Relaxed structures: C2/m CuAl(001) on Fm-3m NdS(100)

2 cells of CuAl(001) on 3 of NdS(100), with [010] along [011]; the film is strained by +2.0% and −0.2% in the plane and −0.7% along its normal. The learned potential PET-MAD placed the film on the substrate, for up to three pairs of terminations. DFT then relaxed up to 6 Å on each side of the interface, with the rest of the substrate held and the rest of the film rigid, and the same atoms of each slab alone.

The interface (30 Al, 30 Cu, 15 Nd and 15 S atoms), relaxed in r2SCAN+rVV10:
90
Lattice="4.0555 0 0 0 12.1666 0 0 0 43.2" pbc="T T F"
S 2.029 2.035 6.815
S 2.029 6.091 6.815
S 2.029 10.146 6.815
Nd 0 0.007 7.074
Nd 0 4.062 7.074
Nd 0 8.118 7.074
S 0 0.006 9.903
Nd 2.029 2.033 9.885
S 0 4.062 9.903
Nd 2.029 6.089 9.885
S 0 8.117 9.903
Nd 2.029 10.144 9.885
Nd 0 0 12.842
S 2.028 2.028 12.842
Nd 0 4.056 12.842
S 2.028 6.083 12.842
Nd 0 8.111 12.842
S 2.028 10.139 12.842
S 0 0.015 15.748
Nd 2.028 2.031 15.715
S 0 4.051 15.746
Nd 2.028 6.075 15.696
S 0 8.099 15.746
Nd 2.028 10.134 15.695
S 2.028 10.099 18.535
S 2.028 2.115 18.598
S 2.028 5.932 18.569
Nd 0.001 8.07 18.631
Nd 0.001 12.09 18.654
Nd 0 4.017 19.58
Cu 2.027 6.483 20.888
Cu 2.027 1.958 20.975
Cu 4.055 0.39 21.328
Cu 4.054 8.07 21.361
Al 2.027 4.144 22.183
Al 4.055 10.271 22.167
Al 4.055 5.964 22.275
Al 2.027 0.009 22.405
Al 4.055 2.258 22.68
Al 2.026 8.259 22.668
Cu 2.027 10.365 23.942
Cu 4.055 4.299 23.961
Cu 2.027 5.935 23.963
Cu 4.055 12.052 23.987
Al 2.027 3.532 25.181
Al 4.055 6.713 25.227
Al 4.055 9.627 25.193
Al 2.027 0.621 25.3
Cu 4.055 2.1 25.254
Cu 2.027 8.164 25.25
Cu 0 4.345 26.493
Cu 2.028 10.428 26.493
Cu 2.026 5.977 26.585
Cu 4.054 12.06 26.585
Al 0 2.041 27.791
Al 2.028 8.124 27.791
Al 2.028 4.072 28.023
Al 0 10.156 28.023
Al 2.025 0.016 28.257
Al 4.053 6.099 28.257
Cu 2.028 2.165 29.46
Cu 0.001 8.248 29.46
Cu 0 3.798 29.552
Cu 2.027 9.882 29.552
Al 0 1.423 30.777
Al 2.027 4.616 30.84
Cu 0 6.06 30.809
Al 2.028 7.506 30.777
Al 4.055 10.699 30.84
Cu 2.028 12.144 30.809
Cu 2.027 2.227 32.072
Cu 4.053 3.864 32.128
Cu 0 8.311 32.072
Cu 2.026 9.948 32.128
Al 0 6.021 33.312
Al 2.027 12.105 33.312
Al 0.002 1.938 33.562
Al 2.029 8.021 33.562
Al 2.026 3.997 33.806
Al 4.054 10.08 33.806
Cu 0 0.073 35.088
Cu 2.027 6.156 35.088
Cu 2.027 1.634 35.156
Cu 4.055 7.717 35.156
Al 0 5.268 36.11
Al 2.027 11.351 36.11
Al 4.055 2.479 36.286
Cu 2.026 3.884 36.268
Al 2.027 8.563 36.286
Cu 4.054 9.967 36.268

The strained slab of C2/m CuAl(001) alone (30 Al and 30 Cu atoms), relaxed in r2SCAN+rVV10:
60
Lattice="4.0555 0 0 0 12.1666 0 0 0 28.8" pbc="T T F"
Cu 0.001 0.353 6.87
Cu 2.029 1.92 6.917
Cu 2.029 6.436 6.87
Cu 0.001 8.004 6.917
Al 2.029 4.117 7.902
Al 0.001 5.886 7.94
Al 0.001 10.2 7.902
Al 2.029 11.969 7.94
Al 0.001 2.24 8.334
Al 2.029 8.324 8.334
Cu 2.029 5.948 9.642
Cu 0.001 12.032 9.641
Cu 0.002 4.287 9.661
Cu 2.03 10.371 9.661
Al 2.029 0.598 10.911
Cu 0.002 2.055 10.909
Al 2.03 3.517 10.853
Al 0.002 6.681 10.911
Cu 2.03 8.138 10.909
Al 0.002 9.6 10.853
Cu 0.003 4.32 12.166
Cu 2.03 10.403 12.166
Cu 2.029 5.952 12.257
Cu 0.001 12.035 12.257
Al 0.003 2.016 13.464
Al 2.031 8.099 13.464
Al 2.03 4.048 13.695
Al 0.003 10.131 13.695
Al 0 6.074 13.929
Al 2.028 12.158 13.929
Cu 2.031 2.14 15.132
Cu 0.003 8.223 15.132
Cu 0.002 3.773 15.225
Cu 2.03 9.857 15.225
Al 0.003 1.398 16.449
Al 2.031 7.481 16.449
Al 2.03 4.591 16.512
Cu 0.003 6.035 16.481
Al 0.002 10.674 16.512
Cu 2.031 12.119 16.481
Cu 2.03 2.202 17.744
Cu 0.002 8.286 17.744
Cu 0 3.839 17.8
Cu 2.028 9.923 17.8
Al 0.002 5.996 18.984
Al 2.03 12.08 18.984
Al 0.004 1.913 19.235
Al 2.032 7.996 19.235
Al 2.029 3.972 19.478
Al 0.001 10.055 19.478
Cu 0.002 0.048 20.76
Cu 2.03 1.609 20.828
Cu 2.03 6.131 20.76
Cu 0.002 7.692 20.828
Al 0.002 5.243 21.782
Al 2.03 11.326 21.782
Cu 2.029 3.859 21.94
Cu 0.001 9.943 21.94
Al 0.002 2.454 21.958
Al 2.03 8.538 21.958

The interface (30 Al, 30 Cu, 15 Nd and 15 S atoms), relaxed in r2SCAN+rVV10:
90
Lattice="4.0555 0 0 0 12.1666 0 0 0 43.2" pbc="T T F"
S 2.029 2.035 6.825
S 2.029 6.091 6.825
S 2.029 10.146 6.825
Nd 0 0.007 7.083
Nd 0 4.062 7.083
Nd 0 8.118 7.083
S 0 0.006 9.912
Nd 2.029 2.033 9.894
S 0 4.062 9.912
Nd 2.029 6.089 9.894
S 0 8.117 9.912
Nd 2.029 10.144 9.894
Nd 0 0 12.851
S 2.028 2.028 12.851
Nd 0 4.056 12.851
S 2.028 6.083 12.851
Nd 0 8.111 12.851
S 2.028 10.139 12.851
Nd 2.031 2.029 15.704
Nd 2.031 6.09 15.712
Nd 2.031 10.14 15.706
S 0.004 4.07 15.789
S 0.004 8.113 15.77
S 0.004 12.16 15.776
S 2.035 2.034 18.562
S 2.035 6.199 18.565
S 2.036 10.027 18.568
Nd 0.007 0.014 18.706
Nd 0.007 4.043 18.742
Nd 0.008 8.105 19.462
Cu 2.04 10.441 20.908
Cu 2.04 5.828 20.955
Cu 0.012 4.487 21.435
Cu 0.012 11.804 21.423
Cu 2.04 8.136 22.139
Al 2.04 0.627 22.245
Al 2.04 3.478 22.222
Cu 0.012 2.057 22.334
Al 0.012 9.542 22.301
Al 0.012 6.725 22.357
Cu 2.04 10.41 23.516
Cu 2.04 5.907 23.612
Cu 0.013 4.215 23.806
Cu 0.013 12.069 23.802
Al 2.041 8.099 24.771
Al 0.013 1.97 24.94
Al 2.041 4.021 25.143
Al 0.013 10.099 25.107
Al 0.013 6.105 25.344
Al 2.041 12.14 25.358
Cu 2.041 2.111 26.558
Cu 0.013 8.194 26.558
Cu 0.013 3.744 26.651
Cu 2.04 9.827 26.651
Al 0.013 1.369 27.875
Al 2.04 4.561 27.938
Cu 0.013 6.006 27.907
Al 2.041 7.452 27.875
Al 0.012 10.645 27.938
Cu 2.041 12.089 27.907
Cu 2.041 2.186 29.162
Cu 0.013 8.27 29.162
Cu 0.012 3.819 29.254
Cu 2.039 9.902 29.254
Al 0.013 5.965 30.46
Al 2.041 12.049 30.46
Al 0.013 1.914 30.692
Al 2.041 7.997 30.692
Al 2.038 3.941 30.926
Al 0.01 10.024 30.926
Cu 0.013 0.002 32.128
Cu 2.041 6.085 32.128
Cu 2.039 1.643 32.176
Cu 0.011 7.726 32.176
Cu 2.038 3.877 33.423
Al 0.013 5.341 33.44
Cu 0.01 9.96 33.423
Al 2.041 11.425 33.44
Al 0.012 2.422 33.484
Al 2.04 8.506 33.484
Cu 0.013 0.025 34.748
Cu 2.041 6.108 34.748
Cu 2.04 1.671 34.796
Cu 0.012 7.755 34.796
Al 2.035 3.895 35.976
Al 0.007 9.978 35.976
Al 0.009 1.972 36.336
Al 0.011 5.782 36.324
Al 2.037 8.055 36.336
Al 2.038 11.865 36.324

The strained slab of C2/m CuAl(001) alone (30 Al and 30 Cu atoms), relaxed in r2SCAN+rVV10:
60
Lattice="4.0555 0 0 0 12.1666 0 0 0 28.8" pbc="T T F"
Cu 0.022 4.429 6.808
Cu 2.049 5.78 6.838
Cu 2.049 10.512 6.808
Cu 0.022 11.863 6.838
Al 2.05 3.472 7.811
Al 0.022 9.555 7.812
Al 2.049 0.62 7.86
Al 0.022 6.704 7.86
Cu 0.022 2.055 7.992
Cu 2.049 8.139 7.992
Cu 0.022 4.26 9.291
Cu 2.05 5.957 9.329
Cu 2.05 10.343 9.291
Cu 0.022 12.041 9.329
Al 0.022 1.98 10.523
Al 2.05 8.063 10.523
Al 2.05 3.993 10.703
Al 0.022 10.076 10.703
Al 2.05 0.008 10.94
Al 0.022 6.091 10.94
Cu 2.051 2.114 12.176
Cu 0.023 8.197 12.176
Cu 0.022 3.747 12.269
Cu 2.05 9.83 12.269
Al 0.023 1.372 13.493
Cu 0.023 6.009 13.525
Al 2.051 7.455 13.493
Cu 2.05 12.092 13.525
Al 2.05 4.565 13.556
Al 0.022 10.648 13.556
Cu 2.05 2.189 14.78
Cu 0.023 8.273 14.78
Cu 0.021 3.821 14.872
Cu 2.049 9.905 14.872
Al 0.023 5.968 16.078
Al 2.051 12.052 16.078
Al 0.023 1.917 16.31
Al 2.05 8 16.31
Al 2.048 3.944 16.544
Al 0.02 10.027 16.544
Cu 0.023 0.005 17.746
Cu 2.051 6.088 17.746
Cu 2.049 1.646 17.794
Cu 0.021 7.729 17.794
Cu 2.047 3.88 19.041
Cu 0.02 9.963 19.041
Al 0.021 2.425 19.102
Al 0.023 5.345 19.059
Al 2.049 8.509 19.102
Al 2.05 11.428 19.059
Cu 0.023 0.028 20.366
Cu 2.049 1.674 20.414
Cu 2.051 6.111 20.366
Cu 0.021 7.758 20.414
Al 2.044 3.898 21.594
Al 0.017 9.981 21.594
Al 0.02 5.785 21.942
Al 2.048 11.868 21.942
Al 0.019 1.975 21.954
Al 2.046 8.058 21.954

The interface (30 Al, 30 Cu, 15 Nd and 15 S atoms), relaxed in r2SCAN+rVV10:
90
Lattice="4.0555 0 0 0 12.1666 0 0 0 43.2" pbc="T T F"
S 2.029 2.035 6.525
S 2.029 6.091 6.525
S 2.029 10.146 6.525
Nd 0 0.007 6.783
Nd 0 4.062 6.783
Nd 0 8.118 6.783
S 0 0.006 9.613
Nd 2.029 2.033 9.595
S 0 4.062 9.613
Nd 2.029 6.089 9.595
S 0 8.117 9.613
Nd 2.029 10.144 9.595
Nd 0 0 12.552
S 2.028 2.028 12.552
Nd 0 4.056 12.552
S 2.028 6.083 12.552
Nd 0 8.111 12.552
S 2.028 10.139 12.552
Nd 2.028 6.068 15.437
Nd 2.028 10.133 15.414
Nd 2.028 2.034 15.451
S 0 4.052 15.484
S 0 8.104 15.491
S 0 12.159 15.51
S 2.028 6.132 18.224
S 2.028 10.1 18.173
S 2.028 1.984 18.259
Nd 0 4.056 18.5
Nd 0 12.128 18.727
Nd 0 8.112 18.828
Al 2.027 11.573 21.232
Cu 2.027 4.07 21.265
Al 4.055 5.55 21.266
Cu 4.055 10.158 21.278
Al 4.055 2.621 21.369
Al 2.027 8.754 21.361
Cu 4.055 0.246 22.392
Cu 2.027 1.847 22.55
Cu 2.027 6.304 22.472
Cu 4.055 7.912 22.49
Al 2.027 3.986 23.742
Al 4.055 10.066 23.751
Al 4.055 6.027 24.003
Al 2.027 12.092 23.978
Al 4.055 1.96 24.233
Al 2.027 8.063 24.224
Cu 4.055 4.101 25.448
Cu 2.027 10.189 25.446
Cu 2.027 5.745 25.513
Cu 4.054 11.826 25.521
Al 2.027 3.362 26.74
Al 0 9.445 26.74
Al 2.026 0.471 26.803
Cu 4.055 1.916 26.772
Al 4.054 6.554 26.803
Cu 2.027 7.999 26.772
Cu 4.055 4.179 28.028
Cu 2.027 10.262 28.028
Cu 2.026 5.811 28.119
Cu 4.053 11.895 28.119
Al 0 1.875 29.326
Al 2.027 7.958 29.326
Al 2.027 3.907 29.557
Al 4.055 9.99 29.557
Al 4.052 5.934 29.791
Al 2.024 12.017 29.791
Cu 2.027 1.999 30.994
Cu 0 8.082 30.994
Cu 4.054 3.632 31.087
Cu 2.027 9.716 31.087
Al 4.055 1.252 32.318
Cu 4.053 5.888 32.328
Al 2.027 7.335 32.318
Cu 2.025 11.971 32.328
Al 2.027 4.444 32.38
Al 4.055 10.527 32.38
Cu 2.026 2.027 33.578
Cu 4.053 3.664 33.594
Cu 4.054 8.11 33.578
Cu 2.025 9.748 33.594
Al 4.051 5.745 34.889
Al 2.023 11.828 34.889
Al 4.054 1.966 35.24
Al 2.027 8.05 35.24
Al 2.024 3.819 35.331
Al 4.051 9.903 35.331
Cu 2.024 5.986 36.342
Cu 4.052 12.07 36.342
Cu 2.026 1.524 36.409
Cu 4.054 7.607 36.409

The strained slab of C2/m CuAl(001) alone (30 Al and 30 Cu atoms), relaxed in r2SCAN+rVV10:
60
Lattice="4.0555 0 0 0 12.1666 0 0 0 28.8" pbc="T T F"
Cu 2.026 4.064 6.868
Al 4.054 5.449 6.861
Cu 4.054 10.146 6.868
Al 2.026 11.531 6.86
Al 4.054 2.691 7.022
Al 2.026 8.774 7.022
Cu 4.054 0.22 7.937
Cu 2.027 6.303 7.938
Cu 2.026 1.804 8.029
Cu 4.054 7.888 8.029
Al 2.027 3.944 9.316
Al 4.054 10.027 9.315
Al 4.055 6.005 9.552
Al 2.027 12.088 9.551
Al 4.054 1.923 9.797
Al 2.027 8.006 9.797
Cu 0 4.07 10.99
Cu 2.028 10.154 10.99
Cu 2.027 5.718 11.052
Cu 4.055 11.802 11.052
Cu 0.001 1.885 12.322
Al 2.029 3.331 12.289
Cu 2.028 7.968 12.322
Al 0.001 9.415 12.289
Al 2.027 0.441 12.352
Al 0 6.524 12.352
Cu 0.001 4.149 13.577
Cu 2.028 10.232 13.577
Cu 2.027 5.781 13.668
Cu 4.054 11.864 13.668
Al 0.001 1.845 14.875
Al 2.029 7.928 14.875
Al 2.028 3.876 15.106
Al 0.001 9.96 15.106
Al 4.053 5.903 15.34
Al 2.025 11.986 15.34
Cu 2.029 1.969 16.543
Cu 0.001 8.052 16.543
Cu 0 3.602 16.636
Cu 2.028 9.685 16.636
Al 0.001 1.221 17.867
Al 2.028 4.413 17.929
Cu 4.054 5.857 17.877
Al 2.028 7.305 17.867
Al 0 10.497 17.929
Cu 2.026 11.941 17.877
Cu 2.027 1.996 19.127
Cu 4.054 3.634 19.143
Cu 0 8.079 19.127
Cu 2.026 9.717 19.143
Al 4.052 5.714 20.439
Al 2.024 11.797 20.439
Al 0 1.936 20.79
Al 2.028 8.019 20.79
Al 2.025 3.789 20.88
Al 4.053 9.872 20.88
Cu 2.025 5.956 21.891
Cu 4.053 12.039 21.891
Cu 2.027 1.494 21.958
Cu 4.055 7.577 21.958
